Relaxed structures from a DFT study of O on C's site at the Si core of the basal 30° Shockley partial in SiC (P63mc)

They can include metastable forms and reference structures, such as a clean host or a free molecule. Learned potentials proposed many of the starting structures, and made any amorphous part.

The defect in the dipole's cell (C447OSi448, charge +1, net moment 1 μB), relaxed in r2SCAN:
896
Lattice="19.1785 -20.1684 -0.681 18.2296 20.1684 0.7312 0 0 12.3107" pbc="T T T"
Si 11.869 0.265 0.047
Si 20.82 -2.199 0.132
C 15.398 -0.329 0.087
C 17.266 -17.954 0.197
Si 20.835 -17.332 0.198
C 20.897 -5.353 0.24
Si 19.105 -4.728 0.229
C 19.056 -2.833 0.158
C 24.439 -2.8 0.181
Si 15.493 -2.218 0.194
Si 26.213 -2.148 0.198
C 15.551 -15.43 0.295
C 20.886 -15.442 0.252
Si 19.114 -14.807 0.265
C 19.14 -12.912 0.295
C 24.501 -12.927 0.314
Si 15.586 -12.284 0.331
Si 20.926 -12.29 0.294
C 15.592 -10.401 0.329
C 20.932 -10.398 0.303
Si 17.369 -9.77 0.305
Si 22.713 -9.764 0.322
C 17.362 -7.878 0.286
C 22.706 -7.862 0.315
Si 15.582 -7.259 0.301
Si 20.917 -7.245 0.283
C 15.563 -5.374 0.273
Si 13.782 -4.754 0.313
Si 24.47 -4.7 0.274
C 13.743 -2.862 0.277
Si 10.249 -2.317 0.338
C 13.805 -12.899 0.371
C 10.257 -10.389 0.431
C 26.288 -10.404 0.382
Si 12.037 -9.771 0.381
Si 28.07 -9.771 0.447
C 12.033 -7.891 0.359
Si 10.252 -7.283 0.42
Si 26.281 -7.219 0.388
C 10.249 -5.412 0.423
C 26.277 -5.305 0.355
C 28.065 -7.854 0.47
Si 8.478 -4.784 0.497
Si 29.877 -4.679 0.518
C 8.485 -2.906 0.536
C 29.89 -2.72 0.541
C 31.656 -5.33 0.586
Si 8.666 0.248 0.592
C 3.216 -2.844 0.665
Si 4.996 -2.221 0.65
Si 31.724 -2.164 0.672
C 5.071 -0.327 0.749
C 31.817 -0.264 0.836
Si 3.323 0.313 0.777
Si 35.413 0.326 0.838
C 3.423 2.203 0.875
Si 7.05 2.787 0.939
C 8.848 2.115 0.989
Si 33.742 2.854 0.974
C 7.09 4.685 0.996
Si 5.303 5.337 0.965
Si 7.112 7.858 1.039
Si 30.139 0.494 1.129
C 30.226 2.335 1.095
Si 10.699 5.296 1.121
Si 32.02 5.383 1.082
C 10.691 7.212 1.122
Si 28.488 2.999 1.164
C 28.487 4.84 1.174
Si 26.707 5.427 1.248
C 26.707 7.3 1.236
Si 12.473 7.852 1.204
Si 28.487 7.91 1.178
C 12.464 9.755 1.212
Si 24.926 10.4 1.23
C 24.928 12.281 1.225
Si 12.465 12.93 1.242
C 25.01 2.247 1.318
C 12.499 4.684 1.258
C 23.188 4.749 1.325
Si 16.079 5.35 1.327
Si 21.407 5.372 1.344
C 16.054 7.246 1.282
C 21.387 7.263 1.31
Si 17.829 7.876 1.304
Si 23.156 7.895 1.286
C 17.817 9.766 1.291
C 23.15 9.775 1.267
Si 14.246 10.392 1.259
Si 19.596 10.399 1.292
C 14.246 12.299 1.278
C 19.601 12.293 1.299
Si 17.825 12.916 1.306
Si 23.157 12.909 1.271
C 17.848 14.807 1.337
C 23.172 14.792 1.301
Si 16.077 15.44 1.334
Si 21.408 15.431 1.336
Si 25.1 0.353 1.437
C 14.343 2.19 1.422
C 19.712 2.215 1.428
Si 12.525 2.786 1.354
Si 17.921 2.837 1.427
Si 23.229 2.863 1.373
C 17.869 4.726 1.358
C 16.123 17.338 1.395
Si 17.918 17.965 1.415
C 23.367 -0.299 1.521
Si 19.812 0.321 1.534
C 17.992 19.861 1.495
C 18.065 -0.321 1.574
Si 14.454 0.299 1.601
C 19.929 -17.958 1.723
Si 18.168 -17.325 1.745
C 16.396 -2.845 1.732
C 21.735 -2.822 1.693
Si 18.152 -2.209 1.685
Si 23.504 -2.184 1.686
C 12.665 -0.351 1.695
C 18.214 -15.438 1.799
Si 16.449 -14.8 1.834
Si 21.793 -14.815 1.8
C 21.818 -12.916 1.831
Si 18.253 -12.287 1.839
C 18.26 -10.4 1.843
Si 20.039 -9.767 1.839
C 14.695 -7.879 1.849
C 20.03 -7.871 1.824
Si 18.248 -7.251 1.817
C 18.226 -5.364 1.78
C 23.581 -5.335 1.815
Si 16.441 -4.738 1.793
Si 21.781 -4.719 1.773
C 27.204 -2.716 1.814
Si 12.829 -2.233 1.808
C 16.47 -12.909 1.862
Si 12.925 -12.268 1.923
Si 23.606 -12.295 1.851
C 12.928 -10.394 1.912
C 23.609 -10.398 1.868
Si 14.703 -9.767 1.871
Si 25.392 -9.764 1.911
C 25.386 -7.851 1.916
Si 12.913 -7.264 1.886
Si 23.595 -7.233 1.858
C 12.894 -5.378 1.869
Si 11.113 -4.757 1.945
Si 27.187 -4.656 1.898
Si 9.364 -9.771 1.979
C 9.362 -7.897 1.965
Si 7.588 -7.275 2.024
Si 28.965 -7.221 2.023
C 7.596 -5.4 2.046
C 28.975 -5.302 2.033
C 11.067 -2.831 1.952
Si 5.837 -4.749 2.106
Si 32.573 -4.713 2.149
Si 7.664 -2.259 2.118
Si 29.039 -2.141 2.139
C 5.874 -2.856 2.164
C 32.611 -2.809 2.207
Si 2.345 -2.208 2.215
C 7.825 -0.367 2.196
Si 34.421 -2.197 2.257
C 2.415 -0.313 2.293
Si 0.664 0.32 2.316
Si 6.024 0.287 2.277
C 34.505 -0.3 2.362
Si 32.755 0.348 2.417
Si 27.64 0.542 2.423
C 6.124 2.174 2.445
Si 4.343 2.819 2.431
C 32.849 2.233 2.515
C 4.394 4.713 2.489
C 29.271 -0.284 2.564
Si 9.781 2.727 2.62
Si 31.117 2.912 2.622
C 9.792 4.645 2.625
C 31.133 4.782 2.642
Si 8.001 5.308 2.559
C 8.008 7.221 2.583
C 27.623 2.367 2.712
Si 29.372 5.433 2.708
C 29.376 7.304 2.71
Si 9.793 7.848 2.65
C 9.787 9.756 2.675
Si 11.569 10.393 2.741
Si 25.85 2.921 2.832
C 25.83 4.791 2.804
Si 13.397 5.329 2.798
Si 24.054 5.398 2.849
C 13.376 7.232 2.758
C 18.723 7.255 2.85
C 24.044 7.281 2.824
Si 15.155 7.866 2.809
Si 20.495 7.884 2.846
Si 25.817 7.907 2.781
C 15.143 9.761 2.803
C 20.486 9.77 2.83
C 25.815 9.778 2.762
Si 16.924 10.395 2.827
Si 22.262 10.402 2.81
C 11.567 12.305 2.765
C 16.928 12.294 2.84
C 22.266 12.29 2.812
Si 15.149 12.918 2.827
Si 20.494 12.915 2.839
C 11.608 2.136 2.896
C 22.363 2.228 2.93
Si 15.241 2.824 2.95
C 15.193 4.714 2.867
C 20.531 4.735 2.894
Si 18.748 5.361 2.89
C 15.169 14.814 2.856
C 20.513 14.802 2.869
Si 18.747 15.436 2.885
C 18.79 17.331 2.943
C 26.057 -0.251 3.006
Si 22.455 0.335 3.043
C 17.042 2.206 2.975
Si 20.58 2.847 2.953
C 15.407 -0.334 3.132
C 20.708 -0.312 3.09
Si 17.153 0.311 3.088
C 19.053 -2.833 3.238
Si 20.816 -2.2 3.211
C 17.272 -17.954 3.276
Si 20.836 -17.333 3.274
C 20.887 -15.442 3.33
Si 19.114 -14.808 3.343
C 15.563 -5.375 3.347
C 20.896 -5.354 3.319
Si 19.104 -4.728 3.308
C 13.744 -2.866 3.333
C 24.448 -2.789 3.259
Si 15.493 -2.221 3.259
Si 26.23 -2.125 3.283
Si 11.793 0.255 3.296
C 15.555 -15.428 3.375
C 19.14 -12.913 3.373
C 24.499 -12.924 3.392
Si 15.588 -12.281 3.41
Si 20.926 -12.29 3.371
C 15.594 -10.399 3.405
C 20.931 -10.399 3.381
Si 17.37 -9.769 3.382
Si 22.713 -9.765 3.4
C 12.033 -7.891 3.437
C 17.363 -7.878 3.362
C 22.705 -7.864 3.392
Si 15.583 -7.259 3.378
Si 20.917 -7.245 3.361
C 26.281 -5.3 3.427
Si 13.783 -4.756 3.386
Si 24.476 -4.693 3.351
C 13.809 -12.891 3.455
C 10.256 -10.386 3.511
C 26.288 -10.404 3.459
Si 12.037 -9.771 3.458
Si 28.071 -9.769 3.522
C 28.067 -7.852 3.543
Si 10.252 -7.285 3.489
Si 26.283 -7.215 3.462
C 10.247 -5.415 3.494
Si 8.475 -4.79 3.586
Si 29.893 -4.7 3.613
C 8.473 -2.916 3.647
Si 10.229 -2.316 3.599
C 31.67 -5.347 3.665
C 3.216 -2.844 3.736
C 29.935 -2.801 3.671
Si 4.997 -2.221 3.719
Si 31.747 -2.183 3.768
C 5.079 -0.327 3.792
Si 3.326 0.312 3.834
Si 8.593 0.262 3.841
C 31.867 -0.287 3.947
Si 35.421 0.325 3.917
C 3.426 2.202 3.95
Si 7.036 2.802 4.023
Si 5.3 5.342 4.044
Si 30.121 0.364 4.068
C 8.812 2.139 4.086
C 30.212 2.253 4.139
Si 33.75 2.855 4.055
C 7.082 4.695 4.075
Si 7.112 7.858 4.117
C 10.218 -0.506 4.16
Si 28.479 2.937 4.242
Si 10.701 5.296 4.195
Si 32.027 5.396 4.169
C 10.691 7.212 4.198
C 12.505 4.688 4.329
C 28.487 4.807 4.253
Si 26.711 5.42 4.325
C 26.71 7.296 4.314
Si 12.474 7.852 4.28
Si 28.486 7.913 4.258
C 12.464 9.755 4.289
C 23.15 9.777 4.345
Si 14.248 10.39 4.336
Si 24.926 10.402 4.308
C 24.928 12.282 4.302
Si 12.472 12.923 4.319
Si 23.157 12.91 4.346
C 25 2.261 4.394
Si 12.539 2.796 4.425
Si 23.224 2.867 4.449
C 17.867 4.725 4.437
C 23.184 4.753 4.402
Si 16.078 5.348 4.405
Si 21.405 5.374 4.421
C 16.053 7.246 4.36
C 21.385 7.265 4.388
Si 17.829 7.876 4.381
Si 23.154 7.898 4.364
C 17.817 9.766 4.368
Si 19.596 10.399 4.37
C 14.251 12.293 4.355
C 19.601 12.293 4.377
Si 17.826 12.915 4.384
C 17.848 14.806 4.414
C 23.172 14.793 4.374
Si 16.078 15.439 4.41
Si 21.408 15.432 4.411
Si 25.105 0.37 4.506
C 14.36 2.192 4.495
C 19.709 2.215 4.507
Si 17.918 2.835 4.505
C 16.124 17.337 4.469
Si 17.918 17.964 4.491
C 23.363 -0.291 4.588
Si 19.801 0.32 4.613
C 17.997 19.86 4.573
C 18.046 -0.32 4.654
Si 14.539 0.298 4.663
C 19.933 -17.961 4.802
Si 18.17 -17.328 4.825
Si 21.782 -4.718 4.849
C 16.385 -2.842 4.811
C 21.734 -2.821 4.768
Si 18.144 -2.209 4.764
Si 23.502 -2.177 4.759
C 12.849 -0.366 4.751
C 18.216 -15.439 4.879
Si 16.45 -14.802 4.914
Si 21.79 -14.812 4.879
C 16.471 -12.91 4.941
C 21.817 -12.914 4.909
Si 18.253 -12.288 4.918
Si 23.606 -12.296 4.929
C 18.259 -10.401 4.92
C 23.609 -10.398 4.946
Si 14.708 -9.774 4.949
Si 20.038 -9.768 4.917
C 14.705 -7.892 4.927
C 20.029 -7.872 4.901
Si 18.245 -7.252 4.895
Si 23.596 -7.234 4.933
C 12.928 -5.417 4.946
C 18.222 -5.363 4.858
C 23.582 -5.337 4.889
Si 16.436 -4.736 4.872
C 27.198 -2.733 4.889
Si 12.874 -2.26 4.882
Si 12.925 -12.268 5.002
C 12.928 -10.393 4.991
Si 25.393 -9.764 4.988
C 9.364 -7.889 5.044
C 25.387 -7.85 4.991
Si 12.93 -7.284 4.964
Si 11.153 -4.836 5.019
Si 27.187 -4.664 4.974
C 11.168 -3.007 5.021
Si 9.365 -9.768 5.058
Si 7.587 -7.276 5.103
Si 28.964 -7.23 5.102
C 7.588 -5.405 5.127
C 28.971 -5.324 5.114
Si 5.827 -4.756 5.184
Si 32.583 -4.726 5.227
C 5.841 -2.869 5.243
Si 7.601 -2.251 5.199
Si 29.02 -2.15 5.205
C 32.636 -2.828 5.293
Si 2.352 -2.209 5.292
Si 34.434 -2.201 5.338
C 7.613 -0.357 5.296
C 2.433 -0.313 5.37
C 34.532 -0.306 5.443
Si 0.672 0.318 5.394
Si 5.927 0.303 5.369
C 29.159 -0.264 5.534
Si 32.788 0.335 5.479
C 6.1 2.188 5.526
Si 4.333 2.831 5.511
C 32.853 2.224 5.587
C 4.387 4.72 5.567
Si 8.003 5.309 5.636
Si 9.8 2.739 5.687
Si 31.106 2.877 5.664
C 9.798 4.652 5.701
C 31.13 4.759 5.708
C 8.008 7.221 5.661
Si 9.793 7.847 5.728
C 27.592 2.375 5.783
Si 29.373 5.427 5.774
C 13.375 7.229 5.837
C 29.378 7.299 5.784
C 9.787 9.755 5.752
C 25.816 9.78 5.839
Si 11.569 10.39 5.818
C 11.568 12.3 5.842
C 10.244 -0.515 5.9
Si 25.837 2.932 5.904
C 15.192 4.713 5.948
C 25.823 4.798 5.882
Si 13.395 5.325 5.879
Si 24.051 5.402 5.926
C 18.723 7.255 5.927
C 24.043 7.284 5.901
Si 15.155 7.864 5.887
Si 20.494 7.885 5.924
Si 25.817 7.907 5.858
C 15.143 9.759 5.881
C 20.486 9.771 5.907
Si 16.925 10.393 5.905
Si 22.262 10.403 5.888
C 16.931 12.291 5.918
C 22.267 12.292 5.889
Si 15.153 12.913 5.904
Si 20.494 12.915 5.916
C 15.177 14.807 5.934
C 20.515 14.803 5.946
C 25.948 -0.288 6.045
C 11.639 2.154 5.956
C 22.364 2.229 6.009
Si 15.238 2.823 6.031
Si 20.581 2.847 6.031
C 20.531 4.735 5.972
Si 18.748 5.361 5.968
Si 18.748 15.436 5.963
C 18.793 17.332 6.02
Si 22.456 0.335 6.115
Si 27.584 0.557 6.139
C 17.04 2.206 6.058
C 15.399 -0.329 6.243
C 20.71 -0.312 6.166
Si 11.87 0.265 6.202
Si 17.149 0.312 6.187
C 19.053 -2.834 6.313
C 24.431 -2.803 6.335
Si 15.493 -2.218 6.349
Si 20.816 -2.201 6.287
Si 26.203 -2.142 6.342
C 17.269 -17.958 6.356
Si 20.835 -17.333 6.355
C 20.887 -15.443 6.408
Si 19.115 -14.808 6.422
Si 20.926 -12.29 6.449
C 17.362 -7.879 6.441
Si 20.917 -7.245 6.438
C 15.563 -5.374 6.428
C 20.896 -5.354 6.395
Si 19.104 -4.729 6.384
Si 24.47 -4.701 6.428
C 13.743 -2.861 6.432
C 15.552 -15.436 6.454
C 13.804 -12.906 6.533
C 19.141 -12.913 6.451
C 24.501 -12.928 6.469
Si 15.585 -12.286 6.489
C 15.592 -10.403 6.485
C 20.932 -10.399 6.459
C 26.287 -10.406 6.536
Si 12.036 -9.771 6.537
Si 17.369 -9.771 6.46
Si 22.713 -9.765 6.477
C 12.032 -7.891 6.515
C 22.705 -7.863 6.469
Si 15.582 -7.259 6.456
Si 26.282 -7.219 6.54
C 26.278 -5.305 6.504
Si 13.782 -4.754 6.468
Si 10.249 -2.317 6.493
C 10.257 -10.39 6.588
Si 28.07 -9.773 6.6
C 28.065 -7.86 6.622
Si 10.252 -7.283 6.576
C 10.248 -5.412 6.579
C 31.672 -5.354 6.742
Si 8.478 -4.784 6.652
Si 29.895 -4.71 6.68
C 8.485 -2.906 6.691
C 29.942 -2.812 6.729
Si 8.666 0.248 6.747
C 3.216 -2.844 6.82
Si 4.996 -2.222 6.806
Si 31.754 -2.197 6.832
C 5.07 -0.327 6.904
Si 3.322 0.312 6.933
C 31.883 -0.3 6.989
Si 30.152 0.346 7.044
Si 35.422 0.322 6.998
C 3.424 2.202 7.031
C 8.848 2.115 7.145
Si 7.05 2.786 7.094
Si 33.743 2.847 7.13
Si 5.303 5.337 7.121
C 30.205 2.24 7.195
C 7.09 4.684 7.151
Si 32.018 5.373 7.243
Si 7.112 7.857 7.194
Si 28.482 2.973 7.303
C 28.492 4.826 7.326
Si 10.699 5.295 7.276
C 10.69 7.211 7.277
Si 28.488 7.907 7.334
C 12.499 4.684 7.413
Si 26.71 5.422 7.4
C 16.054 7.246 7.438
C 26.709 7.297 7.391
Si 12.473 7.851 7.359
Si 23.154 7.897 7.442
C 12.465 9.753 7.367
C 17.818 9.765 7.447
C 23.149 9.776 7.423
Si 14.249 10.387 7.414
Si 19.597 10.398 7.448
Si 24.926 10.4 7.386
C 14.253 12.29 7.433
C 24.927 12.28 7.381
Si 12.473 12.917 7.396
Si 23.157 12.909 7.426
C 25.003 2.249 7.474
Si 12.526 2.786 7.509
Si 23.226 2.865 7.529
C 17.869 4.726 7.514
C 23.185 4.751 7.48
Si 16.079 5.349 7.483
Si 21.406 5.372 7.5
C 21.385 7.264 7.466
Si 17.829 7.875 7.459
C 19.602 12.292 7.455
Si 17.827 12.914 7.462
C 17.85 14.805 7.492
C 23.171 14.792 7.456
Si 16.081 15.436 7.489
Si 21.408 15.431 7.492
Si 25.072 0.349 7.591
C 14.343 2.19 7.578
C 19.712 2.215 7.585
Si 17.921 2.837 7.583
C 16.129 17.333 7.551
Si 17.921 17.963 7.571
C 18.065 -0.321 7.732
C 23.346 -0.301 7.682
Si 19.812 0.32 7.692
C 17.999 19.859 7.654
C 21.729 -2.824 7.847
Si 18.152 -2.21 7.841
Si 23.496 -2.186 7.838
C 12.665 -0.351 7.85
Si 14.455 0.299 7.756
C 19.929 -17.96 7.88
Si 18.168 -17.328 7.902
C 18.226 -5.364 7.936
Si 16.441 -4.738 7.949
Si 21.779 -4.72 7.927
C 16.396 -2.845 7.888
C 18.215 -15.439 7.956
Si 16.449 -14.803 7.989
Si 21.793 -14.816 7.956
C 16.471 -12.913 8.018
C 21.818 -12.917 7.986
Si 18.253 -12.289 7.995
Si 23.606 -12.296 8.006
C 18.259 -10.401 7.998
C 23.609 -10.398 8.023
Si 14.702 -9.769 8.027
Si 20.039 -9.768 7.995
C 14.694 -7.88 8.005
C 20.03 -7.872 7.979
Si 12.913 -7.264 8.042
Si 18.247 -7.252 7.973
Si 23.595 -7.235 8.012
C 12.894 -5.378 8.024
C 23.579 -5.338 7.968
Si 27.186 -4.668 8.046
C 27.203 -2.73 7.956
Si 12.829 -2.233 7.964
Si 12.923 -12.273 8.079
C 12.927 -10.397 8.068
Si 9.364 -9.773 8.134
Si 25.392 -9.765 8.065
C 9.361 -7.898 8.12
C 25.386 -7.853 8.068
Si 11.113 -4.756 8.101
C 11.067 -2.831 8.107
Si 7.588 -7.275 8.18
Si 28.963 -7.236 8.177
C 7.596 -5.4 8.202
C 28.971 -5.329 8.186
Si 29.043 -2.176 8.248
Si 5.837 -4.75 8.261
Si 32.582 -4.73 8.304
C 5.873 -2.856 8.319
Si 7.664 -2.259 8.273
C 32.629 -2.83 8.372
Si 2.345 -2.209 8.371
Si 34.431 -2.205 8.418
C 7.824 -0.367 8.351
Si 6.024 0.287 8.433
C 2.415 -0.314 8.451
C 29.275 -0.307 8.549
C 34.512 -0.309 8.526
Si 0.664 0.319 8.475
Si 27.63 0.547 8.486
Si 32.759 0.324 8.555
C 6.124 2.174 8.601
Si 4.344 2.819 8.587
C 4.394 4.712 8.644
C 32.842 2.211 8.666
Si 31.091 2.844 8.74
Si 8.001 5.308 8.714
C 8.008 7.22 8.739
Si 9.781 2.726 8.775
C 9.792 4.645 8.78
C 31.12 4.733 8.792
Si 9.793 7.847 8.806
C 9.786 9.754 8.83
C 27.626 2.361 8.866
Si 29.369 5.416 8.859
C 13.376 7.231 8.914
C 29.377 7.292 8.866
Si 25.818 7.903 8.936
C 25.816 9.776 8.918
Si 11.569 10.388 8.896
C 11.568 12.298 8.92
Si 25.856 2.917 8.982
C 15.194 4.714 9.023
C 25.832 4.787 8.957
Si 13.397 5.328 8.954
Si 18.748 5.36 9.046
Si 24.057 5.396 9.003
C 18.723 7.255 9.006
C 24.045 7.28 8.978
Si 15.155 7.865 8.965
Si 20.495 7.884 9.003
C 15.144 9.759 8.96
C 20.486 9.77 8.986
Si 16.926 10.393 8.983
Si 22.262 10.402 8.967
C 16.931 12.291 8.996
C 22.266 12.29 8.968
Si 15.153 12.912 8.982
Si 20.494 12.914 8.994
C 15.176 14.807 9.012
C 20.514 14.801 9.025
Si 18.747 15.435 9.042
C 26.064 -0.257 9.14
C 11.608 2.136 9.052
C 17.042 2.206 9.131
C 22.366 2.227 9.09
Si 15.242 2.824 9.105
Si 20.582 2.847 9.11
C 20.532 4.734 9.051
C 18.79 17.33 9.1
Si 17.153 0.311 9.245
Si 22.458 0.334 9.206
C 15.407 -0.334 9.288
C 20.711 -0.312 9.252
C 17.266 -17.957 9.432
Si 20.836 -17.333 9.43
C 19.053 -2.833 9.395
C 24.444 -2.794 9.408
Si 15.493 -2.221 9.414
Si 20.817 -2.2 9.368
Si 26.222 -2.13 9.414
C 15.551 -15.434 9.528
C 20.887 -15.442 9.485
Si 19.115 -14.808 9.498
C 19.141 -12.913 9.528
C 24.499 -12.925 9.547
Si 20.926 -12.29 9.527
C 20.932 -10.399 9.536
Si 17.369 -9.771 9.537
C 17.362 -7.879 9.517
C 22.705 -7.864 9.548
Si 15.582 -7.259 9.533
Si 20.917 -7.245 9.516
C 15.564 -5.375 9.503
C 20.896 -5.354 9.475
Si 13.783 -4.756 9.541
Si 19.104 -4.729 9.463
Si 24.472 -4.697 9.503
C 13.744 -2.866 9.489
Si 11.793 0.255 9.451
C 13.806 -12.905 9.605
Si 15.586 -12.286 9.563
C 15.592 -10.403 9.56
C 26.287 -10.405 9.614
Si 12.036 -9.772 9.612
Si 22.713 -9.766 9.556
C 12.033 -7.891 9.592
Si 10.252 -7.285 9.643
Si 26.281 -7.223 9.615
C 10.247 -5.415 9.649
C 26.276 -5.31 9.576
C 10.256 -10.39 9.665
Si 28.07 -9.773 9.679
C 28.065 -7.858 9.701
Si 8.475 -4.79 9.741
C 31.67 -5.353 9.82
Si 29.89 -4.727 9.751
C 8.473 -2.916 9.802
C 29.93 -2.828 9.795
Si 10.229 -2.316 9.754
C 3.217 -2.844 9.893
Si 4.998 -2.221 9.875
Si 31.747 -2.209 9.914
C 5.08 -0.327 9.948
Si 3.327 0.312 9.991
Si 8.593 0.262 9.997
C 31.831 -0.313 10.098
Si 30.1 0.313 10.058
Si 35.415 0.322 10.077
C 3.426 2.202 10.105
C 8.812 2.139 10.241
Si 7.036 2.802 10.179
Si 33.741 2.849 10.205
C 7.082 4.694 10.231
Si 5.3 5.342 10.199
C 10.218 -0.506 10.315
C 30.184 2.179 10.308
Si 32.019 5.375 10.315
Si 7.111 7.857 10.272
Si 28.475 2.921 10.39
C 28.489 4.791 10.41
Si 10.701 5.296 10.351
C 10.691 7.211 10.353
Si 12.474 7.851 10.436
Si 28.487 7.908 10.411
C 12.464 9.753 10.446
C 25.016 2.254 10.55
C 12.505 4.688 10.484
Si 26.714 5.411 10.479
C 16.053 7.245 10.516
C 21.387 7.263 10.543
C 26.712 7.29 10.469
Si 17.829 7.875 10.537
Si 23.156 7.895 10.519
C 17.817 9.765 10.525
C 23.15 9.774 10.501
Si 14.249 10.388 10.492
Si 19.596 10.398 10.526
Si 24.926 10.401 10.463
C 14.252 12.29 10.511
C 19.601 12.292 10.533
C 24.928 12.282 10.457
Si 12.472 12.917 10.474
Si 17.826 12.914 10.54
Si 23.157 12.909 10.502
C 23.172 14.792 10.529
C 14.36 2.192 10.65
Si 12.539 2.796 10.581
Si 23.234 2.863 10.606
C 17.868 4.725 10.593
C 23.19 4.749 10.557
Si 16.078 5.348 10.561
Si 21.409 5.371 10.577
C 17.849 14.805 10.571
Si 16.079 15.437 10.568
Si 21.408 15.431 10.567
C 16.126 17.334 10.631
Si 17.919 17.963 10.65
C 23.391 -0.291 10.75
Si 25.145 0.365 10.657
C 19.709 2.214 10.663
Si 17.918 2.835 10.661
C 17.993 19.859 10.733
C 18.047 -0.32 10.812
Si 14.539 0.298 10.818
Si 19.803 0.32 10.771
C 21.739 -2.82 10.924
Si 18.145 -2.208 10.92
Si 23.51 -2.177 10.913
C 12.849 -0.366 10.907
C 19.931 -17.96 10.956
Si 18.168 -17.327 10.978
C 18.215 -15.439 11.033
Si 21.79 -14.811 11.034
C 18.223 -5.363 11.014
C 23.583 -5.336 11.045
Si 16.436 -4.736 11.027
Si 21.783 -4.717 11.005
C 16.385 -2.842 10.967
C 27.169 -2.762 11.033
Si 12.874 -2.26 11.037
Si 16.448 -14.802 11.066
C 16.47 -12.911 11.094
C 21.817 -12.914 11.064
Si 18.252 -12.288 11.072
Si 23.606 -12.296 11.085
C 12.928 -10.395 11.144
C 18.259 -10.401 11.076
C 23.609 -10.398 11.101
Si 14.707 -9.774 11.104
Si 20.038 -9.768 11.072
Si 25.393 -9.764 11.144
C 14.705 -7.892 11.082
C 20.029 -7.872 11.057
C 25.387 -7.85 11.148
Si 12.93 -7.284 11.119
Si 18.245 -7.252 11.05
Si 23.596 -7.234 11.089
C 12.928 -5.417 11.101
Si 27.169 -4.687 11.124
Si 12.924 -12.27 11.153
Si 9.365 -9.768 11.212
C 9.364 -7.89 11.198
Si 11.153 -4.836 11.175
C 11.168 -3.007 11.176
O 28.915 -0.471 11.178
Si 7.587 -7.277 11.258
Si 28.962 -7.232 11.258
C 7.588 -5.405 11.282
C 28.965 -5.319 11.266
Si 5.827 -4.756 11.339
Si 28.961 -2.249 11.257
Si 32.578 -4.721 11.385
C 5.841 -2.869 11.398
Si 7.601 -2.251 11.355
Si 2.352 -2.209 11.448
C 32.622 -2.82 11.453
Si 34.426 -2.199 11.495
C 7.614 -0.357 11.451
C 2.433 -0.313 11.526
Si 5.928 0.303 11.524
C 34.501 -0.303 11.6
Si 0.671 0.318 11.55
Si 32.75 0.344 11.634
C 6.1 2.188 11.681
C 32.843 2.225 11.74
Si 4.333 2.831 11.667
C 4.388 4.72 11.722
Si 9.8 2.739 11.842
Si 31.1 2.866 11.822
Si 8.003 5.309 11.791
C 8.008 7.221 11.817
C 27.633 2.332 11.947
C 9.798 4.652 11.857
C 31.124 4.75 11.857
Si 29.371 5.425 11.927
C 29.377 7.297 11.939
Si 9.793 7.847 11.884
C 9.787 9.755 11.909
C 25.836 4.781 12.039
Si 13.395 5.325 12.035
C 13.375 7.229 11.993
Si 15.154 7.865 12.043
Si 25.818 7.906 12.012
C 15.142 9.76 12.038
C 25.816 9.779 11.994
Si 11.569 10.39 11.975
Si 22.262 10.402 12.044
C 11.567 12.302 11.999
C 22.267 12.291 12.045
C 10.244 -0.515 12.055
C 11.639 2.154 12.111
Si 25.856 2.907 12.061
C 15.192 4.713 12.103
C 20.533 4.734 12.127
Si 18.749 5.36 12.123
Si 24.058 5.393 12.081
C 18.724 7.255 12.083
C 24.047 7.278 12.056
Si 20.496 7.884 12.08
C 20.486 9.77 12.063
Si 16.925 10.394 12.061
C 16.928 12.292 12.074
Si 15.15 12.915 12.059
Si 20.494 12.915 12.072
C 15.172 14.81 12.09
C 20.515 14.803 12.102
Si 18.748 15.437 12.119
C 26.033 -0.284 12.203
C 17.039 2.206 12.213
C 22.369 2.227 12.164
Si 15.238 2.823 12.186
Si 20.583 2.846 12.186
C 18.793 17.332 12.177
C 20.719 -0.311 12.321
Si 17.148 0.312 12.342
Si 22.469 0.334 12.269
Si 27.699 0.529 12.354
